Relaxed structures: Ia-3 Sc2O3(100) on F-43m SiC(100)

1 cell of Sc2O3(100) on 10 of SiC(100), with [001] along [02-1]; the film is strained by −1.1% and −1.1% in the plane and +1.1% along its normal. The learned potential PET-MAD placed the film on the substrate, for up to three pairs of terminations. DFT then relaxed up to 6 Å on each side of the interface, with the rest of the substrate held and the rest of the film rigid, and the same atoms of each slab alone.

The interface (90 C, 96 O, 64 Sc and 90 Si atoms), relaxed in r2SCAN+rVV10:
340
Lattice="-3.0762 9.2285 0 -9.2285 -3.0762 0 0 0 56" pbc="T T F"
Si -7.7 -1.528 7.285
Si -4.624 1.548 7.285
Si -7.7 4.625 7.285
Si -1.548 4.625 7.285
Si -4.624 7.701 7.285
C -7.69 -2.406 8.925
C -7.691 -0.663 8.928
C -4.614 0.67 8.925
C -10.767 2.413 8.928
C -4.614 2.413 8.928
C -7.69 3.746 8.925
C -1.538 3.746 8.925
C -7.691 5.489 8.928
C -4.614 6.822 8.925
C -4.614 8.565 8.928
Si -9.229 -3.072 9.865
Si -9.23 0.002 9.865
Si -6.152 0.005 9.865
Si -3.078 0.002 9.865
Si -9.229 3.081 9.865
Si -6.154 3.078 9.865
Si -3.076 3.081 9.865
Si -9.23 6.155 9.865
Si -6.152 6.157 9.865
Si -3.078 6.155 9.865
C -9.31 -1.535 10.971
C -6.07 -1.535 10.969
C -9.147 1.541 10.969
C -6.234 1.541 10.971
C -2.994 1.541 10.969
C -9.31 4.617 10.971
C -6.07 4.617 10.969
C -3.158 4.617 10.971
C -6.234 7.693 10.971
C -2.994 7.693 10.969
Si -7.691 -1.536 12.032
Si -4.615 1.541 12.032
Si -7.691 4.617 12.032
Si -1.539 4.617 12.032
Si -4.615 7.693 12.032
Si -4.615 -1.536 12.102
Si -7.691 1.54 12.102
Si -1.538 1.54 12.102
Si -10.767 4.616 12.102
Si -4.615 4.616 12.102
C -7.691 -0.013 13.152
C -4.615 0.017 13.151
C -1.538 -0.013 13.152
C -10.767 3.063 13.152
C -7.691 3.093 13.151
C -4.615 3.063 13.152
C -1.538 3.093 13.151
C -7.691 6.139 13.152
C -10.767 6.169 13.151
C -4.615 6.169 13.151
Si -9.229 0 14.237
Si -6.152 0 14.237
Si -3.076 0 14.237
Si 0 0 14.237
Si -9.229 3.076 14.237
Si -6.152 3.076 14.237
Si -3.076 3.076 14.237
Si -9.229 6.152 14.237
Si -6.152 6.152 14.237
Si -3.076 6.152 14.237
C -9.229 -1.538 15.325
C -6.152 -1.538 15.325
C -9.229 1.538 15.325
C -6.152 1.538 15.325
C -3.076 1.538 15.325
C -9.229 4.614 15.325
C -6.152 4.614 15.325
C -3.076 4.614 15.325
C -6.152 7.69 15.325
C -3.076 7.69 15.325
Si -7.69 -1.538 16.413
Si -4.614 -1.538 16.413
Si -7.69 1.538 16.413
Si -4.614 1.538 16.413
Si -1.538 1.538 16.413
Si -10.767 4.614 16.413
Si -7.69 4.614 16.413
Si -4.614 4.614 16.413
Si -1.538 4.614 16.413
Si -4.614 7.69 16.413
C -7.69 0 17.5
C -4.614 0 17.5
C -1.538 0 17.5
C -10.767 3.076 17.5
C -7.69 3.076 17.5
C -4.614 3.076 17.5
C -1.538 3.076 17.5
C -10.767 6.152 17.5
C -7.69 6.152 17.5
C -4.614 6.152 17.5
Si -9.229 0 18.588
Si -6.152 0 18.588
Si -3.076 0 18.588
Si 0 0 18.588
Si -9.229 3.076 18.588
Si -6.152 3.076 18.588
Si -3.076 3.076 18.588
Si -9.229 6.152 18.588
Si -6.152 6.152 18.588
Si -3.076 6.152 18.588
C -9.229 -1.538 19.675
C -6.152 -1.538 19.675
C -9.229 1.538 19.675
C -6.152 1.538 19.675
C -3.076 1.538 19.675
C -9.229 4.614 19.675
C -6.152 4.614 19.675
C -3.076 4.614 19.675
C -6.152 7.69 19.675
C -3.076 7.69 19.675
Si -7.69 -1.538 20.763
Si -4.614 -1.538 20.763
Si -7.69 1.538 20.763
Si -4.614 1.538 20.763
Si -1.538 1.538 20.763
Si -10.767 4.614 20.763
Si -7.69 4.614 20.763
Si -4.614 4.614 20.763
Si -1.538 4.614 20.763
Si -4.614 7.69 20.763
C -7.7 0.013 21.84
C -1.544 -0.012 21.85
C -10.764 3.08 21.804
C -1.521 3.066 21.828
C -10.758 6.16 21.816
C -4.607 -0.001 21.872
C -7.68 3.091 21.856
C -4.628 3.075 21.874
C -7.692 6.143 21.898
C -4.627 6.141 21.885
Si -9.228 0.014 22.935
Si -6.175 0.022 22.931
Si -3.047 3.038 22.899
Si -9.246 3.097 22.888
Si -12.282 6.157 22.885
Si -3.035 6.163 22.904
Si -3.063 -0.041 22.984
Si -6.171 3.079 22.995
Si -6.161 6.134 23.033
Si -9.274 6.179 22.956
C -2.966 4.57 23.918
C -3.018 7.733 23.945
C -9.184 -1.574 23.988
C -6.224 -1.467 24.015
C -3.022 1.534 24.02
C -9.259 1.615 23.972
C -9.337 4.583 23.993
C -6.204 1.519 24.068
C -6.161 4.613 24.227
C -6.165 7.624 24.153
Si -4.593 1.531 25.078
Si -1.433 1.516 25.094
Si -10.757 1.578 25.111
Si -7.821 1.585 25.147
Si -4.276 4.674 25.147
Si -4.462 7.658 25.089
Si -7.724 -1.505 25.198
Si -4.774 -1.506 25.189
Si -10.832 4.63 25.2
Si -8.025 4.682 25.239
C -10.175 0.003 26.068
C -8.401 0.074 26.141
C -4.462 3.054 26.098
Si -6.112 3.643 26.081
C -3.879 6.185 26.109
C -1.346 -0.076 26.154
C -4.66 0.028 26.183
C -7.787 3.078 26.24
C -10.2 6.189 26.181
C -8.546 6.216 26.191
C -2.254 6.156 26.228
Si -3.004 0.213 26.74
O -6.201 4.99 27.035
Si -9.416 0.441 27.634
Si -9.375 6.37 27.903
Sc -5.228 6.46 27.908
Sc -4.235 1.922 28.107
Si -2.073 6.089 28.155
Sc -1.066 0.732 28.321
O -10.393 1.52 28.526
Sc -7.277 3.926 28.452
O -9.176 -0.548 28.915
O -9.005 4.968 28.897
O -3.607 5.752 28.958
O -5.17 8.222 29.029
O -5.397 3.196 29.128
O -5.019 0.542 29.331
O -2.536 1.782 29.47
O -7.914 2.461 29.644
O -6.417 5.607 29.56
O -11.981 6.215 29.64
Sc -9.584 3.329 30.318
Sc -7.95 -1.451 30.378
Sc -3.386 0.078 30.418
Sc -1.48 3.247 30.411
Sc -3.613 7.697 30.415
Sc -6.172 1.75 30.475
Sc -4.845 4.641 30.453
Sc -8.144 6.155 30.478
O -7.225 0.27 31.41
O -3.179 3.765 31.388
O -7.162 7.621 31.429
O -11.152 4.156 31.464
O -9.568 -0.958 31.674
O -1.713 -0.343 31.726
O -9.987 1.731 31.654
O -8.47 4.544 31.688
O -9.731 6.903 31.694
O -5.867 3.431 31.769
O -4.37 6.198 31.781
O -4.623 1.013 31.894
Sc -2.55 5.503 32.54
Sc -5.644 -0.641 32.554
Sc -8.626 0.588 32.867
Sc -4.211 2.735 32.912
Sc -10.138 5.2 32.892
Sc -5.715 7.365 32.893
Sc -1.031 0.88 33.229
Sc -7.171 3.971 33.243
O -2.86 1.617 33.974
O -8.209 2.284 33.975
O -6.133 5.654 33.975
O -11.482 6.322 33.974
O -4.347 -1.193 34.071
O -6.918 -0.097 34.071
O -11.083 3.64 34.07
O -3.26 4.298 34.07
O -9.592 -0.5 34.411
O -5.636 3.016 34.412
O -8.706 4.922 34.412
O -4.75 8.438 34.411
Sc -7.94 -1.415 35.373
Sc -3.326 0.123 35.374
Sc -6.734 1.552 35.374
Sc -2.12 3.09 35.373
Sc -9.478 3.2 35.373
Sc -4.863 4.739 35.373
Sc -7.607 6.386 35.374
Sc -2.993 7.923 35.373
O -4.977 1.038 36.336
O -10.25 1.478 36.336
O -4.092 6.459 36.336
O -9.365 6.9 36.335
O -8.961 -2.732 36.676
O -2.304 1.441 36.676
O -7.874 2.76 36.677
O -6.468 5.178 36.677
O -7.474 0.079 36.773
O -3.595 3.823 36.773
O -10.747 4.115 36.772
O -6.869 7.859 36.774
Sc -5.633 -0.645 37.509
Sc -2.557 5.507 37.508
Sc -8.819 1.221 37.86
Sc -3.985 2.103 37.86
Sc -10.357 5.835 37.859
Sc -5.524 6.717 37.86
Sc -1.018 0.892 38.211
Sc -7.171 3.969 38.211
O -9.21 -0.499 38.947
O -5.33 3.246 38.946
O -9.012 4.693 38.947
O -5.133 8.437 38.947
O -6.336 -1.854 39.042
O -4.93 0.564 39.043
O -10.499 1.884 39.044
O -3.842 6.055 39.043
O -2.554 1.846 39.384
O -7.826 2.286 39.383
O -6.516 5.653 39.383
O -11.788 6.092 39.384
Sc -7.94 -1.414 40.346
Sc -3.325 0.124 40.346
Sc -6.069 1.771 40.346
Sc -9.478 3.199 40.346
Sc -1.455 3.31 40.346
Sc -4.864 4.738 40.345
Sc -8.273 6.166 40.345
Sc -3.658 7.704 40.346
O -7.168 0.307 41.308
O -3.212 3.823 41.308
O -11.129 4.115 41.308
O -7.174 7.63 41.308
O -9.544 -0.975 41.649
O -1.722 -0.316 41.649
O -5.885 3.42 41.648
O -8.457 4.517 41.649
O -4.595 1.039 41.745
O -9.945 1.706 41.746
O -4.398 6.231 41.745
O -9.748 6.899 41.745
Sc -5.64 -0.635 42.46
Sc -2.541 5.501 42.483
Sc -8.61 0.573 42.837
Sc -4.162 2.72 42.819
Sc -10.145 5.182 42.819
Sc -5.731 7.386 42.813
Sc -1.087 0.92 43.171
Sc -7.16 3.938 43.178
O -4.33 -1.176 43.934
O -2.889 1.588 43.926
O -8.204 2.293 43.936
O -11.525 6.334 43.851
O -6.94 -0.112 43.996
O -3.226 4.277 43.979
O -6.136 5.627 44.005
O -11.045 3.646 44.065
O -9.632 -0.451 44.334
O -5.603 2.99 44.326
O -4.743 8.408 44.297
O -8.688 4.902 44.359
Sc -7.619 6.534 45.14
Sc -8.057 -1.412 45.247
Sc -4.704 4.675 45.193
Sc -6.583 1.489 45.3
Sc -9.411 3.258 45.308
Sc -3.055 7.981 45.259
Sc -3.239 0.105 45.521
Sc -2.155 2.902 45.485
O -3.976 6.389 46.11
O -9.388 6.923 46.084
O -5.035 0.777 46.26
O -2.153 1.335 46.506
O -10.262 1.431 46.516
O -8.86 -2.807 46.553
O -7.791 2.725 46.601
O -6.879 7.609 46.639
O -7.56 0.019 46.729
O -3.639 3.888 46.7
O -10.575 4.015 46.998
Sc -2.711 5.509 47.221
Sc -5.537 -0.884 47.353
Sc -8.617 1.325 47.542
Sc -10.365 5.986 47.58
O -6.464 -1.938 48.743

The strained slab of Ia-3 Sc2O3(100) alone (96 O and 64 Sc atoms), relaxed in r2SCAN+rVV10:
160
Lattice="-3.0762 9.2285 0 -9.2285 -3.0762 0 0 0 35.84" pbc="T T F"
O -6.326 5.265 7.03
Sc -4.145 1.974 8.242
Sc -5.475 6.559 8.189
Sc -7.231 4.193 8.42
Sc -0.841 0.88 8.556
O -2.204 -0.711 8.786
O -5.202 3.288 9.041
O -9.142 -0.576 9.072
O -8.97 4.929 9.133
O -4.981 0.58 9.178
O -3.919 6.114 9.234
O -2.516 1.862 9.298
O -10.629 1.966 9.27
O -7.733 2.534 9.515
O -6.458 5.608 9.686
O -11.884 6.153 9.668
Sc -9.534 3.202 10.249
Sc -1.396 3.474 10.299
Sc -3.352 0.061 10.48
Sc -6.184 1.819 10.472
Sc -4.725 4.723 10.527
Sc -3.572 7.634 10.515
Sc -8.067 -1.37 10.572
Sc -8.224 6 10.632
O -7.166 0.313 11.445
O -3.148 3.763 11.444
O -7.156 7.634 11.416
O -11.108 4.127 11.473
O -1.729 -0.329 11.719
O -9.54 -0.974 11.797
O -4.567 1.016 11.848
O -9.879 1.722 11.844
O -5.837 3.419 11.78
O -8.439 4.482 11.842
O -9.713 6.906 11.769
O -4.33 6.207 11.93
Sc -5.614 -0.634 12.596
Sc -2.462 5.469 12.6
Sc -4.165 2.739 12.942
Sc -8.604 0.586 12.954
Sc -10.118 5.153 12.958
Sc -5.706 7.355 12.959
Sc -1.003 0.885 13.299
Sc -7.134 3.943 13.318
O -2.828 1.602 14.034
O -8.177 2.27 14.035
O -6.102 5.639 14.035
O -11.45 6.308 14.034
O -4.316 -1.207 14.131
O -6.887 -0.112 14.131
O -11.051 3.625 14.13
O -3.228 4.283 14.13
O -9.56 -0.514 14.471
O -5.604 3.002 14.472
O -8.674 4.907 14.472
O -4.718 8.423 14.471
Sc -7.908 -1.429 15.433
Sc -3.294 0.108 15.434
Sc -6.702 1.537 15.434
Sc -2.089 3.075 15.433
Sc -9.446 3.185 15.434
Sc -4.832 4.724 15.434
Sc -7.575 6.371 15.434
Sc -2.961 7.909 15.434
O -4.945 1.024 16.396
O -10.219 1.463 16.396
O -4.06 6.445 16.396
O -9.333 6.885 16.395
O -8.93 -2.747 16.736
O -2.273 1.426 16.737
O -7.843 2.745 16.737
O -6.436 5.163 16.737
O -7.442 0.064 16.832
O -3.563 3.808 16.833
O -10.716 4.101 16.832
O -6.838 7.844 16.834
Sc -5.601 -0.66 17.569
Sc -2.525 5.492 17.569
Sc -8.787 1.206 17.92
Sc -3.954 2.088 17.92
Sc -10.325 5.821 17.919
Sc -5.492 6.702 17.92
Sc -0.987 0.878 18.271
Sc -7.139 3.954 18.271
O -9.178 -0.513 19.007
O -5.298 3.231 19.006
O -8.981 4.678 19.006
O -5.101 8.422 19.007
O -6.304 -1.869 19.103
O -4.899 0.549 19.103
O -10.468 1.869 19.104
O -3.811 6.041 19.103
O -2.522 1.831 19.444
O -7.795 2.271 19.444
O -6.484 5.638 19.444
O -11.757 6.078 19.444
Sc -7.908 -1.428 20.406
Sc -3.294 0.109 20.406
Sc -6.038 1.757 20.406
Sc -9.446 3.184 20.406
Sc -1.423 3.295 20.406
Sc -4.832 4.723 20.405
Sc -8.241 6.151 20.405
Sc -3.626 7.689 20.406
O -7.136 0.292 21.368
O -3.181 3.809 21.368
O -11.098 4.1 21.368
O -7.142 7.615 21.368
O -9.513 -0.989 21.709
O -1.69 -0.331 21.709
O -5.854 3.406 21.708
O -8.425 4.503 21.709
O -4.563 1.024 21.805
O -9.914 1.692 21.806
O -4.366 6.216 21.805
O -9.716 6.884 21.805
Sc -5.609 -0.65 22.52
Sc -2.509 5.487 22.543
Sc -8.578 0.558 22.897
Sc -4.13 2.706 22.879
Sc -10.113 5.168 22.879
Sc -5.7 7.371 22.873
Sc -1.056 0.905 23.231
Sc -7.128 3.923 23.238
O -11.493 6.32 23.911
O -4.299 -1.191 23.994
O -2.857 1.573 23.987
O -8.172 2.279 23.996
O -3.194 4.263 24.04
O -6.909 -0.127 24.057
O -11.014 3.632 24.125
O -6.104 5.613 24.065
O -9.601 -0.466 24.394
O -5.571 2.976 24.386
O -8.656 4.887 24.419
O -4.711 8.393 24.357
Sc -7.587 6.52 25.2
Sc -8.025 -1.427 25.307
Sc -4.672 4.66 25.253
Sc -3.024 7.966 25.319
Sc -6.551 1.474 25.36
Sc -9.379 3.244 25.368
Sc -2.123 2.887 25.546
Sc -3.208 0.09 25.581
O -9.356 6.908 26.144
O -3.944 6.375 26.17
O -5.003 0.762 26.32
O -8.828 -2.821 26.613
O -2.121 1.32 26.566
O -10.231 1.417 26.576
O -7.759 2.711 26.661
O -6.847 7.594 26.699
O -7.528 0.004 26.789
O -3.607 3.873 26.76
O -10.543 4 27.058
Sc -2.679 5.494 27.282
Sc -5.505 -0.899 27.413
Sc -8.585 1.31 27.602
Sc -10.333 5.971 27.64
O -6.432 -1.953 28.803

The interface (90 C, 96 O, 64 Sc and 90 Si atoms), relaxed in r2SCAN+rVV10:
340
Lattice="-3.0762 9.2285 0 -9.2285 -3.0762 0 0 0 56" pbc="T T F"
C -4.616 0.035 7.051
C -7.692 3.111 7.051
C -1.539 3.111 7.051
C -10.768 6.187 7.051
C -4.616 6.187 7.051
Si -9.495 0.005 8.208
Si -5.89 0.003 8.21
Si -3.343 0.005 8.208
Si -8.966 3.08 8.21
Si -6.419 3.081 8.208
Si -2.813 3.08 8.21
Si -12.042 6.156 8.21
Si -9.495 6.157 8.208
Si -5.89 6.156 8.21
Si -3.343 6.157 8.208
C -9.232 -1.535 9.259
C -6.149 -1.536 9.259
C -9.225 1.54 9.259
C -6.156 1.541 9.259
C -3.073 1.54 9.259
C -9.232 4.617 9.259
C -6.149 4.617 9.259
C -3.08 4.617 9.259
C -6.156 7.693 9.259
C -3.073 7.693 9.259
Si -7.69 -1.525 10.357
Si -7.69 1.529 10.359
Si -1.538 1.529 10.359
Si -10.766 1.551 10.357
Si -4.614 1.551 10.357
Si -10.766 4.606 10.359
Si -7.69 4.627 10.357
Si -4.614 4.605 10.359
Si -7.69 7.682 10.359
Si -4.614 7.704 10.357
C -7.69 0.002 11.437
C -4.616 0.002 11.432
C -1.538 0.002 11.437
C -10.767 3.078 11.437
C -7.692 3.078 11.432
C -4.614 3.078 11.437
C -1.54 3.078 11.432
C -10.768 6.154 11.432
C -7.69 6.154 11.437
C -4.616 6.154 11.432
Si -9.23 0 12.528
Si -6.152 0 12.529
Si -3.078 0 12.528
Si 0 0 12.529
Si -9.228 3.077 12.529
Si -6.154 3.076 12.528
Si -3.076 3.077 12.529
Si -9.23 6.153 12.528
Si -6.152 6.153 12.529
Si -3.078 6.153 12.528
C -9.229 -1.538 13.607
C -6.152 -1.538 13.607
C -9.229 1.538 13.607
C -6.152 1.538 13.607
C -3.076 1.538 13.607
C -9.229 4.614 13.607
C -6.152 4.614 13.607
C -3.076 4.614 13.607
C -6.152 7.69 13.607
C -3.076 7.69 13.607
Si -7.69 -1.538 14.695
Si -4.614 -1.538 14.695
Si -7.69 1.538 14.695
Si -4.614 1.538 14.695
Si -1.538 1.538 14.695
Si -10.767 4.614 14.695
Si -7.69 4.614 14.695
Si -4.614 4.614 14.695
Si -1.538 4.614 14.695
Si -4.614 7.69 14.695
C -7.69 0 15.783
C -4.614 0 15.783
C -1.538 0 15.783
C -10.767 3.076 15.783
C -7.69 3.076 15.783
C -4.614 3.076 15.783
C -1.538 3.076 15.783
C -10.767 6.152 15.783
C -7.69 6.152 15.783
C -4.614 6.152 15.783
Si -9.229 0 16.87
Si -6.152 0 16.87
Si -3.076 0 16.87
Si 0 0 16.87
Si -9.229 3.076 16.87
Si -6.152 3.076 16.87
Si -3.076 3.076 16.87
Si -9.229 6.152 16.87
Si -6.152 6.152 16.87
Si -3.076 6.152 16.87
C -9.229 -1.538 17.958
C -6.152 -1.538 17.958
C -9.229 1.538 17.958
C -6.152 1.538 17.958
C -3.076 1.538 17.958
C -9.229 4.614 17.958
C -6.152 4.614 17.958
C -3.076 4.614 17.958
C -6.152 7.69 17.958
C -3.076 7.69 17.958
Si -7.69 -1.538 19.045
Si -4.614 -1.538 19.045
Si -7.69 1.538 19.045
Si -4.614 1.538 19.045
Si -1.538 1.538 19.045
Si -10.767 4.614 19.045
Si -7.69 4.614 19.045
Si -4.614 4.614 19.045
Si -1.538 4.614 19.045
Si -4.614 7.69 19.045
C -7.69 0 20.133
C -4.614 0 20.133
C -1.538 0 20.133
C -10.767 3.076 20.133
C -7.69 3.076 20.133
C -4.614 3.076 20.133
C -1.538 3.076 20.133
C -10.767 6.152 20.133
C -7.69 6.152 20.133
C -4.614 6.152 20.133
Si -9.23 0.013 21.209
Si -6.151 0.017 21.231
Si -3.078 -0.004 21.22
Si -0.004 0.012 21.205
Si -9.23 3.078 21.231
Si -6.159 3.064 21.242
Si -3.074 3.069 21.216
Si -3.073 6.137 21.22
Si -9.222 6.159 21.21
Si -6.149 6.152 21.229
C -9.243 -1.52 22.274
C -6.126 -1.534 22.287
C -9.218 1.535 22.325
C -3.083 1.528 22.303
C -9.234 4.632 22.311
C -6.174 4.607 22.32
C -3.064 4.591 22.311
C -6.126 7.697 22.32
C -3.079 7.695 22.285
C -6.165 1.538 22.37
Si -7.681 -1.491 23.309
Si -10.745 1.511 23.409
Si -4.59 1.525 23.439
Si -1.557 1.536 23.372
Si -7.713 4.632 23.427
Si -4.621 4.598 23.381
Si -10.792 4.659 23.362
Si -7.667 7.677 23.398
Si -4.573 7.673 23.411
Si -7.722 1.537 23.491
C -10.785 3.074 24.436
C -4.626 6.124 24.433
C -10.865 6.259 24.438
C -7.673 -0.054 24.486
C -4.507 -0.033 24.5
C -1.345 0.065 24.543
C -1.539 3.011 24.534
C -4.636 3.067 24.499
C -7.735 6.156 24.51
C -7.744 3.115 24.598
C -9.181 -2.618 25.293
Si -9.195 -0.511 25.503
Si -2.917 -0.388 25.51
Si -3.122 3.395 25.493
Si -9.337 3.482 25.492
Si -3.127 6.082 25.549
Si -6.088 0.082 25.567
Si -6.14 6.019 25.618
Si -9.266 6.321 25.583
Si -6.149 3.046 25.724
Si -11.627 5.125 26.324
O -6.11 -1.433 26.419
C -6.202 1.474 26.645
C -9.784 4.866 26.559
C -3.105 4.694 26.655
C -5.906 7.521 26.674
O -9.218 0.181 26.965
Sc -4.406 -0.907 28.186
Sc -1.495 4.304 28.184
Sc -7.54 0.443 28.4
Sc -4.551 6.335 28.45
O -2.501 5.693 29.229
O -8.465 -1.468 29.274
O -3.599 0.49 29.26
O -2.277 2.975 29.323
O -6.523 7.036 29.306
O -6.021 -0.57 29.443
O -6.664 2.052 29.389
O -9.119 1.157 29.546
O -3.925 7.852 29.603
O -5.072 4.893 29.713
Sc -9.887 -0.653 30.447
Sc -5.176 1.146 30.426
Sc -2.499 -0.618 30.541
Sc -7.117 -1.891 30.627
Sc -11.59 4.026 30.647
Sc -3.372 4.169 30.561
Sc -8.015 2.404 30.749
Sc -6.612 5.656 30.733
O -9.805 3.201 31.527
O -8.414 6.549 31.52
O -1.389 0.785 31.551
O -4.473 2.765 31.561
O -10.92 5.658 31.782
O -8.289 -0.898 31.916
O -3.984 0.119 31.947
O -6.783 1.378 31.948
O -7.303 4.067 31.881
O -3.215 5.838 31.918
O -5.737 6.964 31.937
O -1.888 3.448 31.978
Sc -9.118 4.877 32.648
Sc -2.931 1.78 32.692
Sc -9.203 -2.496 33.038
Sc -7.446 7.644 33.046
Sc -10.74 2.083 33.051
Sc -5.886 2.977 33.059
Sc -7.545 0.242 33.462
Sc -4.472 6.4 33.458
O -5.706 -0.478 34.14
O -9.388 0.972 34.14
O -5.51 4.715 34.14
O -3.432 8.082 34.139
O -1.645 1.239 34.236
O -4.221 2.33 34.236
O -9.785 3.651 34.236
O -8.385 6.07 34.236
O -8.203 -1.437 34.577
O -6.891 1.93 34.577
O -2.936 5.445 34.576
O -6.005 7.352 34.577
Sc -6.446 -1.949 35.539
Sc -9.854 -0.522 35.539
Sc -1.832 -0.41 35.539
Sc -5.239 1.015 35.539
Sc -8.648 2.443 35.539
Sc -4.034 3.98 35.538
Sc -11.392 4.092 35.538
Sc -6.778 5.631 35.539
O -3.59 0.102 36.501
O -2.277 3.468 36.501
O -7.55 3.908 36.501
O -10.62 5.814 36.501
O -6.26 -0.299 36.842
O -8.835 0.792 36.842
O -5.17 5.189 36.842
O -3.772 7.609 36.841
O -1.092 1.06 36.938
O -4.774 2.509 36.938
O -10.124 3.177 36.938
O -8.048 6.544 36.939
Sc -2.933 1.785 37.674
Sc -9.085 4.861 37.674
Sc -4.58 -0.963 38.025
Sc -10.514 1.457 38.025
Sc -6.118 3.651 38.025
Sc -12.052 6.071 38.025
Sc -7.547 0.247 38.376
Sc -4.471 6.4 38.376
O -8.586 -1.437 39.112
O -6.508 1.93 39.111
O -2.63 5.674 39.112
O -6.312 7.124 39.112
O -3.632 0.575 39.208
O -2.233 2.994 39.209
O -7.798 4.315 39.208
O -10.373 5.406 39.208
O -6.013 -0.707 39.549
O -9.081 1.2 39.549
O -5.127 4.716 39.549
O -3.815 8.082 39.549
Sc -7.11 -2.172 40.51
Sc -2.495 -0.633 40.511
Sc -9.854 -0.522 40.511
Sc -5.24 1.016 40.511
Sc -7.984 2.666 40.511
Sc -11.391 4.092 40.511
Sc -3.369 4.204 40.511
Sc -6.778 5.63 40.511
O -1.398 0.831 41.474
O -4.467 2.738 41.473
O -9.742 3.178 41.474
O -8.429 6.544 41.473
O -8.247 -0.963 41.814
O -6.848 1.457 41.813
O -3.183 5.854 41.814
O -5.759 6.944 41.814
O -3.971 0.101 41.91
O -1.896 3.468 41.911
O -7.244 4.136 41.91
O -10.926 5.585 41.91
Sc -2.934 1.784 42.621
Sc -9.085 4.86 42.592
Sc -9.183 -2.534 42.996
Sc -10.746 2.114 42.989
Sc -5.912 3.028 42.996
Sc -7.426 7.607 42.989
Sc -4.471 6.399 43.323
Sc -7.546 0.247 43.398
O -9.856 3.694 44.09
O -5.506 4.748 44.053
O -8.315 6.028 44.089
O -3.437 8.05 44.053
O -5.717 -0.512 44.228
O -9.378 1.005 44.229
O -1.637 1.218 44.165
O -4.23 2.351 44.165
O -8.226 -1.405 44.535
O -6.87 1.9 44.534
O -2.944 5.395 44.472
O -5.999 7.403 44.472
Sc -9.97 -0.589 45.382
Sc -5.126 1.084 45.384
Sc -8.679 2.713 45.361
Sc -9.491 7.01 45.36
Sc -1.782 -0.51 45.477
Sc -4.084 4.08 45.478
Sc -11.425 3.938 45.588
Sc -6.744 5.784 45.588
O -3.475 0.297 46.28
O -2.392 3.272 46.279
O -7.496 4.003 46.275
O -10.671 5.715 46.275
O -9.994 3.113 46.758
O -5.164 5.157 46.765
O -8.178 6.606 46.757
O -3.777 7.643 46.765
O -0.958 1.225 47.065
O -4.913 2.344 47.064
Sc -2.934 1.784 47.369
Sc -6.21 3.807 47.784
Sc -9.087 4.861 47.809
Sc -11.958 5.918 47.779
O -7.611 4.214 48.949
O -10.561 5.508 48.949
